Relaxed crystal structures

LiBaCuF6 (P312), relaxed in r2SCAN+U:
{"group": "P312", "cell": {"a": 5.19, "c": 5.551}, "sites": [["Li", "1a", 0, 0, 0], ["Ba", "1d", "1/3", "2/3", 0.5], ["Cu", "1e", "2/3", "1/3", 0], ["F", "6l", 0.352, 0.0559, 0.1964]]}

BaSnF4 (P4/nmm), relaxed in r2SCAN+U:
{"group": "P4/nmm", "origin": 2, "cell": {"a": 4.33, "c": 11.132}, "sites": [["Ba", "2c", 0.25, 0.25, 0.1338], ["Sn", "2c", 0.75, 0.75, 0.3722], ["F", "2a", 0.75, 0.25, 0], ["F", "4f", 0.75, 0.25, 0.313], ["F", "2c", 0.75, 0.75, 0.1859]]}

BaCaF4 (I41/amd), relaxed in r2SCAN+U:
{"group": "I4_1/amd", "origin": 2, "cell": {"a": 5.881, "c": 11.432}, "sites": [["Ba", "4a", 0, 0.75, 0.125], ["Ca", "4b", 0, 0.25, 0.375], ["F", "16f", 0.2796, 0, 0]]}

BaPb2F6 (I4/mmm), relaxed in r2SCAN+U:
{"group": "I4/mmm", "cell": {"a": 4.25, "c": 18.032}, "sites": [["Ba", "2a", 0, 0, 0], ["Pb", "4e", 0, 0, 0.3308], ["F", "4d", 0, 0.5, 0.25], ["F", "8g", 0, 0.5, 0.088]]}

BaPbCdF6 (P3m1), relaxed in r2SCAN+U:
{"group": "P3m1", "cell": {"a": 4.165, "c": 9.987}, "sites": [["Ba", "1a", 0, 0, 0], ["Pb", "1c", "2/3", "1/3", 0.363], ["Cd", "1b", "1/3", "2/3", 0.6721], ["F", "1a", 0, 0, 0.2754], ["F", "1a", 0, 0, 0.7328], ["F", "1c", "2/3", "1/3", 0.0956], ["F", "1c", "2/3", "1/3", 0.6061], ["F", "1b", "1/3", "2/3", 0.4496], ["F", "1b", "1/3", "2/3", 0.8952]]}

KBaPbF5 (P3m1), relaxed in r2SCAN+U:
{"group": "P3m1", "cell": {"a": 4.294, "c": 10.191}, "sites": [["Ba", "1a", 0, 0, 0], ["Pb", "1c", "2/3", "1/3", 0.3391], ["K", "1b", "1/3", "2/3", 0.6781], ["F", "1a", 0, 0, 0.2678], ["F", "1a", 0, 0, 0.7419], ["F", "1c", "2/3", "1/3", 0.1134], ["F", "1b", "1/3", "2/3", 0.4183], ["F", "1b", "1/3", "2/3", 0.9345]]}

BaPbSnF6 (P4/nmm), relaxed in r2SCAN+U:
{"group": "P4/nmm", "origin": 2, "cell": {"a": 4.265, "c": 17.165}, "sites": [["Pb", "2c", 0.75, 0.75, 0.0848], ["Ba", "2c", 0.25, 0.25, 0.2584], ["Sn", "2c", 0.75, 0.75, 0.4164], ["F", "2a", 0.75, 0.25, 0], ["F", "4f", 0.75, 0.25, 0.1687], ["F", "4f", 0.75, 0.25, 0.3766], ["F", "2c", 0.75, 0.75, 0.2944]]}

BaPb2F6 (Immm), relaxed in r2SCAN+U:
{"group": "Immm", "cell": {"a": 4.264, "b": 12.719, "c": 6.008}, "sites": [["Ba", "2a", 0, 0, 0], ["Pb", "4g", 0, 0.3315, 0], ["F", "4j", 0.5, 0, 0.2602], ["F", "8l", 0, 0.1718, 0.2559]]}

BaLaF5 (P63/mmc), relaxed in r2SCAN+U:
{"group": "P6_3/mmc", "cell": {"a": 4.178, "c": 14.942}, "sites": [["Ba", "2a", 0, 0, 0], ["La", "2c", "1/3", "2/3", 0.25], ["F", "2d", "1/3", "2/3", 0.75], ["F", "4e", 0, 0, 0.17], ["F", "4f", "1/3", "2/3", 0.0768]]}

BaLaF5 (C2/c), relaxed in r2SCAN+U:
{"group": "C2/c", "cell": {"a": 4.532, "b": 16.768, "c": 6.095, "beta": 92.68}, "sites": [["Ba", "4e", 0, 0.1775, 0.25], ["La", "4e", 0, 0.4241, 0.25], ["F", "4e", 0, 0.8734, 0.25], ["F", "8f", 0.0091, 0.3107, 0.0009], ["F", "8f", 0.2341, 0.4604, 0.6021]]}

BaPb2F6 (I4/mmm), relaxed in HSE06:
{"group": "I4/mmm", "cell": {"a": 4.268, "c": 18.105}, "sites": [["Ba", "2a", 0, 0, 0], ["Pb", "4e", 0, 0, 0.3311], ["F", "4d", 0, 0.5, 0.25], ["F", "8g", 0, 0.5, 0.0875]]}

BaHg2F6 (I4/mmm), relaxed in r2SCAN+U:
{"group": "I4/mmm", "cell": {"a": 4.051, "c": 17.454}, "sites": [["Ba", "2a", 0, 0, 0], ["Hg", "4e", 0, 0, 0.3266], ["F", "4d", 0, 0.5, 0.25], ["F", "8g", 0, 0.5, 0.0949]]}

BaPb2F6 (P-3m1), relaxed in r2SCAN+U:
{"group": "P-3m1", "cell": {"a": 4.261, "c": 10.368}, "sites": [["Ba", "1a", 0, 0, 0], ["Pb", "2d", "1/3", "2/3", 0.6611], ["F", "2c", 0, 0, 0.2611], ["F", "2d", "1/3", "2/3", 0.9087], ["F", "2d", "1/3", "2/3", 0.4183]]}

BaPb2F6 (Pnma), relaxed in r2SCAN+U:
{"group": "Pnma", "cell": {"a": 6.534, "b": 11.868, "c": 7.698}, "sites": [["Ba", "4c", 0.2519, 0.25, 0.1069], ["Pb", "8d", 0.2521, 0.5843, 0.1064], ["F", "4c", 0.8526, 0.25, 0.0602], ["F", "8d", 0.8645, 0.5755, 0.0707], ["F", "4c", 0.4908, 0.25, 0.8293], ["F", "8d", 0.4621, 0.5878, 0.8449]]}
